Relaxed point defects in AlGaSSe (R3m)

Each is one defect in a periodic cell, named by the atoms that it adds and removes. Nearby atoms may have rearranged, and its site needn't be the most stable one. Unless it was free, the lattice is the bulk crystal's, which may come from another functional.

Al in place of one Ga atom (Al13Ga11S12Se12, charge -2), relaxed in r2SCAN+rVV10:
48
Lattice="-5.4911 9.5109 0 -7.3215 2.1135 -7.9542 -9.1519 1.0568 7.9542" pbc="T T T"
Ga -11.019 8.462 -5.569
Ga -9.176 5.301 -5.549
Al -7.341 2.152 -5.432
Se -11.012 4.249 -4.293
Se -7.342 4.266 -4.257
Se -12.854 7.413 -4.327
Se -9.19 7.427 -4.308
Se -14.666 10.579 -4.278
Se -11.005 10.552 -4.285
S -16.37 5.367 -1.185
S -7.332 8.346 -1.159
S -3.798 2.212 -1.142
S -7.385 2.136 -0.993
S -12.816 5.288 -0.992
S -9.196 5.27 -0.999
S -5.524 5.294 -1.019
S -14.659 8.492 -0.993
S -10.964 8.494 -0.973
S -20.203 11.645 -1.003
S -16.526 11.625 -0.996
S -18.335 8.39 -0.948
Al -12.912 3.145 -0.066
Al -5.529 3.198 -0.069
Al -14.66 6.358 -0.082
Al -11.002 6.423 -0.069
Al -7.345 6.354 -0.086
Al -16.556 9.486 -0.062
Al -12.775 9.501 -0.068
Al -0.368 0.242 0.021
Al -1.831 2.704 -0.004
Al -9.214 3.171 -0.027
Al -8.644 9.825 0.042
Ga -12.856 3.177 2.427
Ga -5.51 3.18 2.418
Ga -14.686 6.356 2.414
Ga -11.007 6.364 2.412
Ga -7.352 6.377 2.406
Ga -16.509 9.526 2.424
Ga -12.841 9.528 2.415
Ga -9.186 9.527 2.414
Ga -9.196 3.18 2.453
Se -7.345 2.133 3.646
Se -12.84 5.306 3.63
Se -9.171 5.306 3.64
Se -14.667 8.471 3.641
Se -11.021 2.124 3.671
Se -11.023 8.466 3.652
Al -12.796 7.434 7.847

Al in place of one Ga atom (Al13Ga11S12Se12, charge -4), loosely relaxed in r2SCAN+rVV10:
48
Lattice="-5.4911 9.5109 0 -7.3215 2.1135 -7.9542 -9.1519 1.0568 7.9542" pbc="T T T"
Ga -11.03 8.489 -5.553
Ga -9.172 5.293 -5.55
Al -7.349 2.159 -5.44
Se -11.009 4.242 -4.294
Se -7.336 4.264 -4.257
Se -12.844 7.411 -4.307
Se -9.196 7.429 -4.32
Se -14.675 10.583 -4.294
Se -11 10.578 -4.271
S -3.778 2.257 -1.111
S -12.79 5.148 -1.129
S -7.277 8.316 -1.12
S -14.779 8.612 -1.112
S -5.555 5.277 -0.984
S -16.247 5.429 -1.019
S -10.75 8.616 -1.018
S -20.234 11.631 -0.99
S -16.531 11.638 -0.981
S -7.39 2.07 -0.923
S -9.261 5.296 -0.941
S -18.383 8.445 -0.934
Al -12.914 3.133 -0.091
Al -9.171 3.2 -0.074
Al -5.584 3.158 -0.077
Al -7.414 6.301 -0.086
Al -14.26 6.6 -0.062
Al -16.596 9.516 -0.086
Al -8.746 9.748 -0.051
Al -0.298 0.238 0.007
Al -1.779 2.558 0.041
Al -11.404 6.653 -0.012
Al -12.778 9.035 -0.007
Ga -12.861 3.201 2.41
Ga -9.192 3.191 2.414
Ga -5.516 3.171 2.417
Ga -14.662 6.368 2.371
Ga -11.009 6.379 2.397
Ga -7.362 6.358 2.411
Ga -16.505 9.528 2.406
Ga -12.823 9.515 2.397
Ga -9.187 9.531 2.374
Se -7.359 2.141 3.646
Se -12.838 5.302 3.649
Se -14.675 8.484 3.645
Se -11.025 2.133 3.651
Se -9.174 5.289 3.659
Se -11.001 8.474 3.68
Al -12.834 7.428 7.863

Al in place of one Ga atom (Al13Ga11S12Se12, charge -3, atomic moments summing to 0.3 μB), loosely relaxed in r2SCAN+rVV10:
48
Lattice="-5.4911 9.5109 0 -7.3215 2.1135 -7.9542 -9.1519 1.0568 7.9542" pbc="T T T"
Ga -9.162 5.274 -5.543
Ga -11.014 8.472 -5.522
Al -7.364 2.175 -5.419
Se -11.004 4.242 -4.308
Se -12.844 7.409 -4.303
Se -9.185 7.427 -4.294
Se -14.678 10.574 -4.292
Se -11.005 10.572 -4.273
Se -7.342 4.276 -4.248
S -12.818 5.141 -1.147
S -7.287 8.421 -1.066
S -14.783 8.577 -1.135
S -10.803 8.587 -1.102
S -3.698 2.202 -1.048
S -9.253 5.312 -0.958
S -5.552 5.276 -0.997
S -16.344 5.386 -1.014
S -20.216 11.608 -1.003
S -16.527 11.624 -0.996
S -7.37 2.059 -0.939
S -18.375 8.424 -0.95
Al -12.89 3.139 -0.081
Al -5.574 3.146 -0.076
Al -9.154 3.203 -0.093
Al -7.415 6.332 -0.091
Al -3.716 6.352 -0.055
Al -16.543 9.518 -0.065
Al -8.98 9.627 -0.056
Al -0.122 0.169 0.012
Al -1.766 3.008 -0.034
Al -14.251 6.594 -0.04
Al -11.422 6.629 -0.011
Al -12.802 9.019 0
Ga -12.864 3.189 2.413
Ga -9.185 3.182 2.393
Ga -5.517 3.177 2.415
Ga -14.661 6.362 2.385
Ga -11 6.382 2.398
Ga -7.357 6.352 2.407
Ga -16.507 9.518 2.422
Ga -12.821 9.508 2.406
Ga -9.177 9.53 2.399
Se -11.017 2.131 3.635
Se -7.355 2.133 3.637
Se -12.829 5.293 3.643
Se -9.172 5.28 3.642
Se -14.677 8.477 3.652
Se -11.002 8.47 3.691

Al in place of one Se atom (Al13Ga12S12Se11, charge +1), loosely relaxed in r2SCAN+rVV10:
48
Lattice="-5.4911 9.5109 0 -7.3215 2.1135 -7.9542 -9.1519 1.0568 7.9542" pbc="T T T"
Al -7.311 2.103 -7.869
Ga -9.205 5.318 -5.471
Ga -10.977 8.373 -5.469
Ga -7.314 2.107 -5.4
Se -11.104 4.237 -4.336
Se -7.326 4.269 -4.265
Se -12.861 7.284 -4.321
Se -10.938 10.528 -4.263
Se -9.104 7.414 -4.222
Se -14.656 10.559 -4.229
S -7.301 2.126 -1.244
S -12.81 5.294 -1.08
S -5.482 5.304 -1.051
S -18.301 8.448 -1.054
S -3.636 2.113 -1.034
S -9.134 5.311 -1.038
S -14.626 8.457 -1.019
S -10.952 8.457 -1.026
S -7.263 8.485 -1.022
S -16.468 11.639 -0.999
S -16.474 5.284 -0.92
S -20.133 11.588 -0.926
Al -9.067 3.164 -0.157
Al -5.524 3.156 -0.162
Al -12.785 9.589 -0.158
Al -12.796 3.214 -0.052
Al -10.98 6.339 -0.065
Al -7.299 6.359 -0.052
Al -16.477 9.504 -0.077
Al -9.119 9.519 -0.053
Al -1.865 3.212 -0.003
Al -3.642 6.268 -0.002
Al -14.595 6.352 -0.043
Ga -8.773 3.096 2.326
Ga -5.706 3.051 2.343
Ga -12.693 9.872 2.326
Ga -12.885 3.253 2.422
Ga -14.611 6.269 2.436
Ga -10.996 6.322 2.432
Ga -7.29 6.374 2.438
Ga -16.492 9.48 2.397
Ga -9.101 9.517 2.431
Se -10.847 2.173 3.486
Se -14.499 8.565 3.537
Se -9.083 5.201 3.606
Se -11.016 8.548 3.587
Se -12.797 5.295 3.731
Al -8.743 1.331 4.793

Al in place of one Se atom (Al13Ga12S12Se11, charge +3), loosely relaxed in r2SCAN+rVV10:
48
Lattice="-5.4911 9.5109 0 -7.3215 2.1135 -7.9542 -9.1519 1.0568 7.9542" pbc="T T T"
Al -12.848 11.604 -7.872
Ga -10.955 8.497 -5.553
Ga -9.119 5.279 -5.543
Ga -7.327 2.108 -5.393
Se -11.003 4.225 -4.305
Se -12.806 7.362 -4.331
Se -9.158 7.392 -4.327
Se -7.336 4.252 -4.224
Se -14.659 10.548 -4.232
Se -10.961 10.538 -4.225
S -7.325 2.113 -1.135
S -3.649 2.098 -1.074
S -16.418 5.194 -1.071
S -5.495 5.297 -1.062
S -18.295 8.457 -1.053
S -20.183 11.722 -1.073
S -12.795 5.295 -1.018
S -9.151 5.301 -1.034
S -14.626 8.451 -1.014
S -10.976 8.457 -1.001
S -7.295 8.464 -1.014
S -16.472 11.634 -1.021
Al -9.115 3.176 -0.152
Al -5.502 3.158 -0.205
Al -12.784 3.198 -0.058
Al -14.611 6.345 -0.054
Al -7.319 6.344 -0.052
Al -16.467 9.51 -0.07
Al -12.799 9.555 -0.124
Al -10.964 6.349 -0.029
Al -9.137 9.514 -0.048
Ga -5.263 3.278 2.288
Ga -9.149 3.232 2.366
Ga -7.315 6.359 2.44
Ga -16.494 9.48 2.411
Ga -12.763 9.543 2.402
Ga -9.119 9.5 2.439
Ga -12.892 3.212 2.472
Ga -14.656 6.251 2.46
Ga -10.988 6.329 2.469
Se -10.907 2.086 3.686
Se -9.101 5.238 3.704
Se -12.803 5.289 3.72
Se -14.617 8.508 3.69
Se -10.991 8.509 3.683
Al -8.444 1.468 4.574
Al -10.983 4.221 7.842
Al -12.813 7.404 7.837

Al in place of one Se atom (Al13Ga12S12Se11, charge -1), loosely relaxed in r2SCAN+rVV10:
48
Lattice="-5.4911 9.5109 0 -7.3215 2.1135 -7.9542 -9.1519 1.0568 7.9542" pbc="T T T"
Ga -7.312 2.113 -5.474
Ga -9.156 5.232 -5.464
Ga -11.017 8.495 -5.471
Se -9.138 7.409 -4.355
Se -14.678 10.554 -4.345
Se -10.969 4.215 -4.21
Se -7.313 4.184 -4.217
Se -12.799 7.432 -4.22
Se -11.009 10.598 -4.208
S -3.605 2.048 -1.131
S -9.116 5.342 -1.139
S -5.498 5.354 -1.105
S -14.693 8.412 -1.093
S -10.905 8.398 -1.13
S -16.516 11.575 -1.112
S -16.466 5.272 -0.985
S -20.117 11.641 -0.983
S -12.802 5.275 -0.922
S -18.33 8.428 -0.925
S -7.309 8.45 -0.92
S -7.298 2.1 -0.48
Al -9.374 3.316 -0.056
Al -16.453 9.509 -0.056
Al -12.757 3.145 0.021
Al -1.872 3.12 0.009
Al -16.439 3.179 0.004
Al -5.212 3.312 -0.034
Al -10.926 6.324 0.003
Al -7.321 6.301 -0.034
Al -3.7 6.339 0.003
Al -14.651 6.357 0.007
Al -12.778 9.202 -0.019
Al -9.188 9.507 -0.042
Al -7.361 2.17 2.094
Ga -9.489 3.378 2.346
Ga -5.223 3.332 2.394
Ga -12.816 9.261 2.417
Ga -16.424 9.535 2.431
Ga -12.816 3.136 2.497
Ga -14.677 6.341 2.487
Ga -7.34 6.27 2.469
Ga -10.929 6.389 2.489
Ga -9.233 9.533 2.467
Se -12.784 5.302 3.633
Se -10.993 2.089 3.72
Se -14.674 8.432 3.716
Se -9.142 5.283 3.77
Se -10.983 8.477 3.785

Al in place of one Se atom (Al13Ga12S12Se11, charge -3), loosely relaxed in r2SCAN+rVV10:
48
Lattice="-5.4911 9.5109 0 -7.3215 2.1135 -7.9542 -9.1519 1.0568 7.9542" pbc="T T T"
Ga -7.318 2.109 -5.566
Ga -9.193 5.268 -5.493
Ga -11.033 8.385 -5.492
Se -7.29 4.206 -4.353
Se -14.634 10.587 -4.35
Se -10.976 10.579 -4.368
Se -10.966 4.226 -4.286
Se -9.14 7.397 -4.302
Se -12.825 7.426 -4.246
S -12.791 5.284 -1.061
S -14.677 8.461 -1.067
S -10.962 8.456 -1.079
S -16.483 11.603 -1.077
S -7.318 2.103 -0.988
S -3.698 2.104 -1.01
S -16.525 5.305 -1.029
S -9.129 5.279 -1.031
S -5.526 5.262 -1.049
S -18.346 8.434 -1.018
S -7.346 8.447 -1.007
S -20.166 11.569 -1.029
Al -12.81 3.154 -0.114
Al -14.648 6.353 -0.105
Al -10.949 6.361 -0.062
Al -16.499 9.505 -0.077
Al -9.164 3.155 0.049
Al -1.904 3.174 -0.004
Al -7.314 6.318 -0.034
Al -3.717 6.261 -0.005
Al -12.809 9.478 0.028
Al -9.185 9.514 -0.029
Al -5.507 3.179 0.135
Ga -12.8 3.164 2.359
Ga -14.638 6.351 2.368
Ga -10.941 6.389 2.403
Ga -16.473 9.512 2.409
Ga -8.874 3.004 2.523
Ga -7.313 6.317 2.458
Ga -9.202 9.527 2.467
Ga -12.79 9.812 2.498
Ga -5.842 2.993 2.636
Se -11.017 2.116 3.575
Se -12.796 5.288 3.561
Se -9.172 5.296 3.605
Se -14.639 8.426 3.563
Se -10.983 8.427 3.669
Al -7.396 2.036 4.282
Al -14.649 10.573 7.862

Al in place of one Se atom (Al13Ga12S12Se11, charge +2, atomic moments summing to 0.4 μB), loosely relaxed in r2SCAN+rVV10:
48
Lattice="-5.4911 9.5109 0 -7.3215 2.1135 -7.9542 -9.1519 1.0568 7.9542" pbc="T T T"
Al -12.812 11.617 -7.903
Ga -9.146 5.314 -5.487
Ga -10.959 8.43 -5.489
Ga -7.32 2.099 -5.433
Se -11.031 4.235 -4.28
Se -12.83 7.348 -4.266
Se -7.319 4.243 -4.245
Se -9.131 7.407 -4.238
Se -14.66 10.564 -4.247
Se -10.945 10.552 -4.246
S -7.31 2.119 -1.157
S -18.296 8.443 -1.059
S -3.644 2.107 -1.03
S -16.454 5.272 -0.978
S -12.808 5.29 -1.032
S -9.146 5.301 -1.039
S -5.488 5.304 -1.031
S -14.648 8.447 -1.04
S -10.962 8.454 -1.039
S -7.289 8.468 -0.995
S -20.127 11.622 -0.96
S -16.48 11.628 -1.035
Al -9.116 3.169 -0.169
Al -5.508 3.164 -0.18
Al -12.799 9.54 -0.175
Al -16.481 9.508 -0.089
Al -12.78 3.192 -0.047
Al -10.971 6.348 -0.049
Al -7.317 6.35 -0.036
Al -14.611 6.359 -0.048
Al -9.136 9.51 -0.04
Ga -8.978 3.141 2.317
Ga -5.352 3.261 2.328
Ga -12.76 9.624 2.317
Ga -12.886 3.25 2.447
Ga -14.633 6.255 2.447
Ga -10.989 6.332 2.448
Ga -16.523 9.476 2.401
Ga -9.14 9.518 2.444
Ga -7.302 6.358 2.45
Se -10.905 2.124 3.619
Se -9.099 5.207 3.641
Se -14.585 8.526 3.641
Se -11.022 8.527 3.646
Se -12.799 5.305 3.732
Al -8.573 1.434 4.464
Al -10.99 4.246 7.917
Al -12.787 7.36 7.92

Al in place of one Se atom (Al13Ga12S12Se11, charge -2, atomic moments summing to 0.5 μB), loosely relaxed in r2SCAN+rVV10:
48
Lattice="-5.4911 9.5109 0 -7.3215 2.1135 -7.9542 -9.1519 1.0568 7.9542" pbc="T T T"
Ga -7.344 2.093 -5.536
Ga -9.187 5.278 -5.51
Ga -11.018 8.39 -5.506
Se -10.974 10.57 -4.361
Se -10.97 4.236 -4.304
Se -7.313 4.202 -4.34
Se -12.821 7.449 -4.254
Se -9.165 7.383 -4.283
Se -14.676 10.569 -4.32
S -5.524 5.282 -1.069
S -16.479 11.6 -1.067
S -7.283 2.127 -1.041
S -3.682 2.111 -1.039
S -16.508 5.293 -1.012
S -12.791 5.291 -1.03
S -9.143 5.28 -1.004
S -18.338 8.439 -1.042
S -14.672 8.464 -1.048
S -10.986 8.463 -1.018
S -7.351 8.452 -1.018
S -20.158 11.578 -1.005
Al -12.804 3.155 -0.093
Al -14.646 6.35 -0.081
Al -16.507 9.501 -0.063
Al -9.135 3.136 -0.015
Al -1.893 3.18 -0.027
Al -7.31 6.332 -0.04
Al -3.709 6.262 -0.019
Al -10.956 6.356 -0.024
Al -12.83 9.539 -0.02
Al -9.172 9.533 -0.035
Al -5.465 3.211 0.084
Ga -8.875 2.87 2.446
Ga -12.788 3.166 2.386
Ga -14.638 6.316 2.396
Ga -10.95 6.363 2.443
Ga -16.51 9.493 2.43
Ga -7.323 6.322 2.45
Ga -9.203 9.535 2.453
Ga -12.977 9.804 2.451
Ga -5.744 3.094 2.588
Se -10.985 2.106 3.593
Se -9.134 5.196 3.595
Se -12.795 5.277 3.611
Se -14.675 8.402 3.594
Se -11.064 8.506 3.616
Al -7.248 2.061 4.319
Al -14.658 10.559 7.889

Al in place of one S atom (Al13Ga12S11Se12, charge +1), relaxed in r2SCAN+rVV10:
48
Lattice="-5.4911 9.5109 0 -7.3215 2.1135 -7.9542 -9.1519 1.0568 7.9542" pbc="T T T"
Ga -7.396 2.073 -5.558
Ga -9.218 5.308 -5.404
Ga -10.981 8.419 -5.4
Se -11.063 4.233 -4.299
Se -12.831 7.316 -4.336
Se -7.327 4.138 -4.181
Se -9.149 7.399 -4.165
Se -14.638 10.562 -4.209
Se -11.058 10.621 -4.18
Al -6.913 2.372 -2.247
S -3.453 2.091 -1.015
S -9.109 5.157 -0.966
S -16.446 5.279 -0.974
S -12.823 5.29 -0.978
S -5.409 5.443 -0.964
S -14.739 8.386 -0.973
S -7.357 8.427 -1.045
S -11.07 8.569 -0.966
S -16.603 11.585 -0.995
S -20.127 11.666 -0.978
S -18.348 8.437 -0.93
Al -5.371 3.21 -0.306
Al -9.123 2.865 -0.114
Al -10.978 6.354 -0.072
Al -13.057 9.728 -0.108
Al -12.84 3.201 0.032
Al -18.229 6.335 0.048
Al -14.643 6.308 0.032
Al -7.325 6.336 -0.034
Al -16.53 9.491 0.002
Al -9.149 9.517 -0.041
Al -20.097 9.603 0.053
Ga -5.542 3.119 2.275
Ga -9.127 3.114 2.413
Ga -10.971 6.348 2.411
Ga -12.835 9.577 2.414
Ga -12.783 3.23 2.542
Ga -14.592 6.329 2.54
Ga -7.322 6.331 2.458
Ga -16.502 9.496 2.487
Ga -9.155 9.516 2.456
Se -9.161 5.252 3.615
Se -11.013 8.46 3.614
Se -10.965 2.106 3.694
Se -7.291 2.136 3.667
Se -14.63 8.467 3.674
Se -12.76 5.322 3.755
Al -14.686 10.546 7.864

Al in place of one S atom (Al13Ga12S11Se12, charge +3), loosely relaxed in r2SCAN+rVV10:
48
Lattice="-5.4911 9.5109 0 -7.3215 2.1135 -7.9542 -9.1519 1.0568 7.9542" pbc="T T T"
Ga -7.339 2.104 -5.707
Ga -9.258 5.324 -5.49
Ga -11.002 8.379 -5.492
Se -7.32 4.178 -4.32
Se -11.03 4.251 -4.251
Se -12.82 7.342 -4.292
Se -11.025 10.609 -4.308
Se -9.159 7.405 -4.237
Se -14.55 10.628 -4.213
Al -7.198 2.215 -2.727
S -7.354 8.442 -1.079
S -3.689 2.108 -1.003
S -16.491 5.32 -1.044
S -12.82 5.282 -1.005
S -9.141 5.266 -0.974
S -5.516 5.274 -0.974
S -18.295 8.465 -0.985
S -14.61 8.473 -0.951
S -10.999 8.482 -0.977
S -20.112 11.613 -1.047
S -16.441 11.633 -0.971
Al -5.587 3.118 -0.084
Al -12.823 3.177 -0.037
Al -14.654 6.313 -0.034
Al -11.002 6.332 -0.02
Al -7.321 6.379 -0.023
Al -16.467 9.515 0.01
Al -9.126 9.512 -0.024
Al -9.216 3.219 0.09
Al -12.798 9.389 0.13
Ga -5.586 3.097 2.463
Ga -12.745 3.252 2.471
Ga -14.543 6.35 2.473
Ga -7.297 6.315 2.485
Ga -10.958 6.356 2.47
Ga -16.476 9.505 2.49
Ga -9.168 9.566 2.486
Ga -9.106 3.149 2.605
Ga -12.8 9.557 2.632
Se -10.993 2.112 3.71
Se -12.769 5.309 3.738
Se -9.131 5.311 3.708
Se -14.646 8.431 3.715
Se -10.935 8.451 3.719
Se -7.317 2.119 3.832
Al -14.655 10.568 7.734
Al -11.001 4.238 7.909
Al -12.804 7.407 7.91

Al in place of one S atom (Al13Ga12S11Se12, charge -1), loosely relaxed in r2SCAN+rVV10:
48
Lattice="-5.4911 9.5109 0 -7.3215 2.1135 -7.9542 -9.1519 1.0568 7.9542" pbc="T T T"
Ga -7.345 2.113 -5.454
Ga -9.158 5.289 -5.44
Ga -10.973 8.481 -5.432
Se -11.035 4.246 -4.312
Se -12.814 7.341 -4.345
Se -9.118 7.421 -4.251
Se -7.329 4.2 -4.169
Se -14.644 10.57 -4.194
Se -11.024 10.597 -4.156
Al -7.341 2.115 -1.629
S -3.5 2.087 -1.017
S -16.463 5.251 -0.957
S -9.194 5.41 -1.015
S -5.432 5.438 -0.986
S -14.744 8.314 -1.001
S -10.904 8.368 -1.029
S -7.311 8.471 -0.998
S -16.666 11.622 -1.004
S -20.172 11.677 -0.969
S -12.827 5.286 -0.938
S -18.339 8.451 -0.947
Al -9.18 3.178 -0.33
Al -5.479 3.17 -0.313
Al -12.817 9.507 -0.305
Al -16.482 9.515 -0.053
Al -12.881 3.189 0.045
Al -18.264 6.334 0.023
Al -14.667 6.295 0.044
Al -10.986 6.356 0.016
Al -7.327 6.364 -0.039
Al -9.15 9.508 -0.038
Al -5.523 9.507 0.007
Al -20.122 9.587 0.029
Ga -9.145 3.166 2.225
Ga -5.486 3.155 2.237
Ga -12.796 9.507 2.246
Ga -16.468 9.518 2.423
Ga -12.829 3.196 2.541
Ga -14.634 6.326 2.533
Ga -10.998 6.342 2.486
Ga -7.32 6.35 2.459
Ga -9.156 9.514 2.468
Se -7.322 2.113 3.481
Se -10.925 2.134 3.612
Se -9.143 5.235 3.61
Se -14.599 8.497 3.613
Se -11.015 8.477 3.646
Se -12.802 5.297 3.769

Al in place of one S atom (Al13Ga12S11Se12, charge -3), loosely relaxed in r2SCAN+rVV10:
48
Lattice="-5.4911 9.5109 0 -7.3215 2.1135 -7.9542 -9.1519 1.0568 7.9542" pbc="T T T"
Ga -7.313 2.11 -5.488
Ga -9.16 5.3 -5.496
Ga -10.991 8.411 -5.484
Se -10.985 4.23 -4.305
Se -7.305 4.232 -4.273
Se -12.82 7.389 -4.259
Se -9.139 7.398 -4.257
Se -10.971 10.549 -4.263
Se -14.648 10.58 -4.277
Al -7.368 2.098 -1.972
S -3.605 2.114 -0.967
S -5.48 5.323 -0.986
S -14.693 8.424 -0.962
S -10.961 8.407 -0.968
S -18.319 8.457 -0.966
S -7.318 8.463 -0.961
S -16.443 5.277 -0.93
S -12.804 5.296 -0.947
S -9.173 5.322 -0.934
S -20.136 11.639 -0.934
S -16.529 11.635 -0.922
Al -8.857 3.025 -0.168
Al -5.826 2.988 -0.201
Al -12.804 9.839 -0.194
Al -9.19 9.533 -0.054
Al -12.801 3.185 0.02
Al -1.842 3.162 -0.013
Al -7.313 6.313 -0.042
Al -3.698 6.318 -0.008
Al -14.615 6.387 0.018
Al -10.956 6.364 0.019
Al -16.465 9.527 -0.028
Al -5.503 9.504 -0.011
Ga -9.143 3.172 2.331
Ga -5.494 3.185 2.309
Ga -12.817 9.481 2.318
Ga -7.313 6.329 2.445
Ga -9.184 9.52 2.427
Ga -12.799 3.198 2.495
Ga -10.966 6.346 2.495
Ga -14.603 6.384 2.49
Ga -16.467 9.514 2.457
Se -7.31 2.103 3.607
Se -10.968 2.119 3.673
Se -12.797 5.301 3.744
Se -9.128 5.273 3.682
Se -14.643 8.482 3.709
Se -10.978 8.466 3.687

Al in place of one S atom (Al13Ga12S11Se12, charge +2, atomic moments summing to 0.4 μB), relaxed in r2SCAN+rVV10:
48
Lattice="-5.4911 9.5109 0 -7.3215 2.1135 -7.9542 -9.1519 1.0568 7.9542" pbc="T T T"
Ga -7.363 2.087 -5.664
Ga -9.245 5.328 -5.482
Ga -10.987 8.375 -5.487
Se -12.818 7.301 -4.356
Se -7.314 4.175 -4.303
Se -11.058 4.259 -4.313
Se -11.019 10.6 -4.3
Se -9.164 7.395 -4.209
Se -14.524 10.63 -4.136
Al -7.017 2.294 -2.604
S -7.372 8.423 -1.069
S -3.592 2.086 -1.014
S -16.466 5.304 -1.012
S -12.811 5.298 -0.997
S -5.492 5.333 -0.972
S -18.316 8.452 -0.991
S -14.666 8.452 -0.955
S -20.116 11.636 -1.015
S -16.508 11.614 -0.971
S -9.129 5.189 -0.91
S -11.057 8.542 -0.918
Al -5.573 3.1 -0.285
Al -12.82 3.199 -0.014
Al -14.635 6.331 -0.013
Al -10.996 6.348 -0.012
Al -7.333 6.36 -0.009
Al -16.502 9.503 0.001
Al -9.139 9.506 -0.017
Al -9.151 3.009 0.064
Al -12.944 9.633 0.065
Ga -5.61 3.074 2.31
Ga -12.746 3.249 2.49
Ga -14.547 6.357 2.49
Ga -10.957 6.353 2.475
Ga -7.298 6.35 2.503
Ga -16.494 9.5 2.49
Ga -9.131 9.532 2.5
Ga -9.125 3.144 2.575
Ga -12.813 9.56 2.575
Se -10.997 2.103 3.726
Se -9.13 5.305 3.707
Se -14.65 8.444 3.715
Se -10.95 8.456 3.702
Se -7.297 2.133 3.784
Se -12.774 5.309 3.757
Al -14.68 10.551 7.77
Al -10.968 4.232 7.925
Al -12.798 7.425 7.922

Al in place of one S atom (Al13Ga12S11Se12, charge -2, atomic moments summing to 0.4 μB), loosely relaxed in r2SCAN+rVV10:
48
Lattice="-5.4911 9.5109 0 -7.3215 2.1135 -7.9542 -9.1519 1.0568 7.9542" pbc="T T T"
Ga -7.335 2.111 -5.46
Ga -9.158 5.299 -5.477
Ga -10.977 8.45 -5.47
Se -11.015 4.245 -4.319
Se -12.815 7.366 -4.313
Se -9.134 7.41 -4.255
Se -7.322 4.225 -4.225
Se -14.656 10.572 -4.231
Se -10.997 10.566 -4.211
Al -7.364 2.103 -1.783
S -3.555 2.098 -1.003
S -12.82 5.29 -0.957
S -9.19 5.371 -0.981
S -5.458 5.383 -0.989
S -14.719 8.365 -0.987
S -10.936 8.383 -1.005
S -18.327 8.454 -0.969
S -7.313 8.47 -0.985
S -16.607 11.63 -0.967
S -20.162 11.661 -0.957
S -16.457 5.263 -0.946
Al -9.044 3.112 -0.256
Al -5.633 3.085 -0.267
Al -12.811 9.65 -0.245
Al -9.172 9.518 -0.052
Al -12.85 3.191 0.028
Al -18.294 6.336 -0.003
Al -14.642 6.338 0.025
Al -7.326 6.342 -0.045
Al -10.98 6.358 0.013
Al -20.145 9.539 0
Al -16.475 9.52 -0.048
Al -5.516 9.508 0.006
Ga -9.134 3.175 2.272
Ga -5.493 3.175 2.266
Ga -12.808 9.495 2.287
Ga -7.318 6.346 2.446
Ga -16.475 9.516 2.432
Ga -9.167 9.519 2.441
Ga -12.822 3.191 2.513
Ga -10.989 6.34 2.487
Ga -14.625 6.357 2.506
Se -7.315 2.111 3.541
Se -10.938 2.131 3.628
Se -9.135 5.254 3.641
Se -12.806 5.296 3.75
Se -14.626 8.495 3.656
Se -10.995 8.471 3.661

Se in place of one Ga atom (Al12Ga11S12Se13, charge +1), loosely relaxed in r2SCAN+rVV10:
48
Lattice="-5.4911 9.5109 0 -7.3215 2.1135 -7.9542 -9.1519 1.0568 7.9542" pbc="T T T"
Ga -9.267 5.398 -5.582
Ga -10.944 8.278 -5.604
Se -7.236 2.15 -5.36
Se -14.653 10.556 -4.405
Se -10.987 4.249 -4.3
Se -7.467 4.618 -4.265
Se -12.796 7.381 -4.307
Se -10.732 10.251 -4.306
Se -9.111 7.433 -4.206
S -7.335 2.106 -1.086
S -3.685 2.107 -1.093
S -5.507 5.262 -1.095
S -18.281 8.459 -1.121
S -12.829 5.277 -1.016
S -9.184 5.271 -1.036
S -14.656 8.445 -1.014
S -11.006 8.433 -1.038
S -7.319 8.45 -0.952
S -16.486 11.614 -1.026
S -16.493 5.245 -0.878
S -20.161 11.62 -0.895
Al -9.148 3.157 -0.066
Al -5.51 3.157 -0.089
Al -7.331 6.285 -0.095
Al -12.818 9.521 -0.067
Al -9.199 9.526 -0.094
Al -12.784 3.184 -0.014
Al -11.001 6.33 -0.03
Al -14.621 6.351 -0.002
Al -16.487 9.503 -0.039
Al -5.526 9.474 0.023
Ga -9.104 3.174 2.426
Ga -5.505 3.161 2.417
Ga -7.296 6.238 2.375
Ga -12.778 9.553 2.423
Ga -9.222 9.589 2.377
Ga -12.731 3.161 2.464
Ga -11.01 6.322 2.467
Ga -14.637 6.412 2.475
Ga -16.459 9.519 2.462
Se -10.898 2.128 3.678
Se -7.296 2.127 3.672
Se -12.859 5.263 3.702
Se -9.132 5.3 3.667
Se -14.58 8.524 3.669
Se -10.949 8.458 3.662
Al -12.806 7.313 7.84
Al -11.05 4.268 7.856

Se in place of one Ga atom (Al12Ga11S12Se13, charge +3), loosely relaxed in r2SCAN+rVV10:
48
Lattice="-5.4911 9.5109 0 -7.3215 2.1135 -7.9542 -9.1519 1.0568 7.9542" pbc="T T T"
Se -7.329 2.098 -5.462
Ga -9.286 5.323 -5.53
Ga -11.011 8.317 -5.526
Se -7.275 4.234 -4.365
Se -10.945 10.594 -4.353
Se -9.126 7.403 -4.252
Se -14.667 10.561 -4.34
Se -10.98 4.23 -4.202
Se -12.813 7.398 -4.205
S -3.696 2.129 -1.059
S -12.777 5.303 -1.094
S -5.496 5.251 -1.051
S -7.331 2.108 -0.994
S -9.145 5.266 -1.038
S -18.305 8.453 -1.035
S -14.641 8.48 -1.049
S -10.987 8.47 -1.048
S -16.453 11.607 -1.046
S -16.475 5.32 -0.943
S -7.365 8.426 -0.925
S -20.099 11.603 -0.947
Al -12.727 3.224 -0.1
Al -1.908 3.197 -0.06
Al -3.674 6.262 -0.056
Al -14.552 6.386 -0.105
Al -10.957 6.357 -0.07
Al -9.227 9.566 -0.056
Al -9.16 3.164 -0.026
Al -5.512 3.159 -0.013
Al -7.316 6.247 -0.049
Al -16.47 9.509 -0.048
Al -12.814 9.505 -0.032
Ga -12.684 3.286 2.375
Ga -7.304 6.189 2.422
Ga -14.471 6.386 2.366
Ga -10.937 6.365 2.434
Ga -16.463 9.515 2.439
Ga -9.272 9.616 2.417
Ga -9.169 3.167 2.48
Ga -5.519 3.156 2.503
Ga -12.808 9.502 2.474
Se -11.042 2.1 3.717
Se -7.36 2.091 3.721
Se -12.765 5.307 3.693
Se -9.143 5.301 3.716
Se -14.672 8.402 3.697
Se -10.947 8.448 3.715
Al -14.645 10.563 7.532
